Relaxed structures from a DFT study of Al on Zr's site in HfZrO4 (Pc); polar orthorhombic phase, Hf and Zr in alternate (001) planes

They can include metastable forms, forms that only their symmetry keeps from distorting, and reference structures, such as a clean host or a free molecule. Many lattices were held, and may come from another functional. Learned potentials proposed many of the starting structures, and made any amorphous part.

A supercell with the defect (1 Al, 24 Hf, 96 O and 23 Zr atoms, charge +1, net moment 2 μB), relaxed in HSE06:
144
Lattice="-5.2731 -10.1022 5.0861 -5.25 5.0511 -10.1482 5.2808 -5.0511 -10.1641" pbc="T T T"
Al -0.371 -1.057 -17.648
O -1.352 -4.828 -16.454
O -1.445 0.094 -16.49
O -0.675 -2.222 -16.012
O -3.257 -2.829 -15.95
Hf -2.431 -6.241 -15.211
Hf 0.248 -3.999 -15.172
Hf -2.525 -1.119 -15.163
O -3.792 -5.207 -13.961
O -1.187 0.173 -13.969
O -1.162 -4.902 -13.928
O -3.823 -0.147 -13.92
O -4.536 -7.87 -13.442
O -1.899 -7.263 -13.448
O 0.716 -2.872 -13.441
O -4.526 -2.848 -13.441
O -1.904 -2.19 -13.445
Zr -2.785 -8.936 -12.697
Zr -5.406 -6.234 -12.685
Zr -2.761 -3.865 -12.667
Zr 2.501 -3.857 -12.663
Zr -0.154 -1.194 -12.679
Zr -0.137 -6.264 -12.646
Zr -2.771 1.225 -12.65
O -4.214 -10.355 -11.545
O -1.452 -9.956 -11.412
O -4.038 -5.239 -11.399
O 1.234 -5.234 -11.392
O -1.412 -4.888 -11.387
O 3.859 -4.865 -11.378
O -4.053 -0.172 -11.381
O -1.416 0.175 -11.402
O -3.362 -7.947 -10.867
O -6.005 -7.283 -10.908
O -0.729 -7.274 -10.871
O -3.351 -2.834 -10.885
O 1.906 -2.838 -10.892
O -5.989 -2.201 -10.868
O -0.732 -2.202 -10.873
O -3.377 2.219 -10.854
Hf -2.467 -11.302 -10.158
Hf -5.092 -8.959 -10.19
Hf -5.108 1.189 -10.183
Hf 0.196 -8.927 -10.13
Hf -2.455 -6.253 -10.135
Hf 2.877 -6.226 -10.101
Hf -5.07 -3.873 -10.145
Hf 0.192 -3.876 -10.144
Hf -2.454 -1.158 -10.123
O -3.833 -10.288 -8.941
O -1.184 -9.935 -8.894
O -3.809 -5.216 -8.881
O 1.49 -5.221 -8.863
O -6.437 -4.874 -8.888
O -1.175 -4.879 -8.878
O -3.819 -0.02 -8.856
O -6.428 0.211 -8.86
O -1.168 0.179 -8.884
O 4.184 -4.934 -8.828
O -1.923 -12.285 -8.362
O -4.549 -7.922 -8.376
O 0.711 -2.874 -8.355
O -4.53 -2.827 -8.374
O 0.758 -7.9 -8.346
O -7.187 -7.222 -8.344
O -1.904 -7.24 -8.345
O -7.173 -2.163 -8.345
O -1.931 -2.16 -8.343
O -4.691 2.528 -8.332
O 3.47 -7.231 -8.245
Zr -0.145 -11.293 -7.599
Zr -2.788 -8.926 -7.633
Zr 2.496 -8.923 -7.611
Zr -5.399 -6.246 -7.607
Zr -0.143 -6.23 -7.593
Zr -8.047 -3.859 -7.603
Zr -2.771 -3.866 -7.602
Zr 2.498 -3.847 -7.594
Zr -5.409 -1.188 -7.596
Zr -0.129 -1.188 -7.626
Zr -2.722 1.186 -7.535
O -4.043 -10.279 -6.357
O -9.31 -5.221 -6.363
O 1.242 -10.252 -6.339
O -1.403 -9.911 -6.343
O -4.042 -5.232 -6.329
O 1.191 -5.217 -6.3
O -1.417 -4.869 -6.322
O -6.662 -4.845 -6.331
O -4.008 -0.219 -6.316
O -1.397 0.174 -6.328
O -0.721 -12.3 -5.816
O -3.344 -7.903 -5.812
O -5.99 -7.263 -5.817
O -0.688 -7.245 -5.791
O -3.345 -2.864 -5.794
O 1.91 -2.854 -5.8
O -8.624 -2.814 -5.84
O -5.97 -2.182 -5.795
O -0.715 -2.193 -5.808
O -3.393 2.165 -5.764
Hf -2.436 -11.274 -5.087
Hf -5.077 -8.922 -5.081
Hf 0.194 -8.925 -5.067
Hf -7.71 -6.192 -5.082
Hf -2.449 -6.231 -5.065
Hf -5.072 -3.88 -5.058
Hf 0.162 -3.856 -5.054
Hf -2.431 -1.207 -5.063
Hf 0.204 -13.992 -5.043
O -8.943 -5.066 -3.928
O -3.816 -10.277 -3.825
O -1.181 -9.921 -3.822
O -3.793 -5.221 -3.8
O -6.387 -4.918 -3.801
O -1.183 -4.879 -3.792
O -3.815 -0.194 -3.789
O -1.193 0.183 -3.8
O -1.929 -12.292 -3.301
O -4.58 -7.915 -3.289
O -7.292 -7.237 -3.272
O -1.925 -7.24 -3.273
O -4.547 -2.87 -3.254
O 0.709 -2.85 -3.269
O -1.919 -2.194 -3.293
Zr -2.791 -8.92 -2.538
Zr -5.418 -6.24 -2.512
Zr -0.163 -6.249 -2.516
Zr -2.785 -3.856 -2.515
Zr -0.155 -1.17 -2.535
O -4.046 -10.28 -1.264
O -1.421 -9.917 -1.259
O -4.075 -5.221 -1.246
O -1.422 -4.87 -1.234
O -6.04 -7.293 -0.752
O -0.753 -2.211 -0.766
O -3.378 -7.884 -0.742
O -3.345 -2.846 -0.676
Hf -2.454 -11.274 0.004
Hf -5.082 -8.928 0.013
Hf -2.464 -6.238 0.017
O -3.828 -10.268 1.25
O -3.825 -5.225 1.272
O -4.558 -7.902 1.773
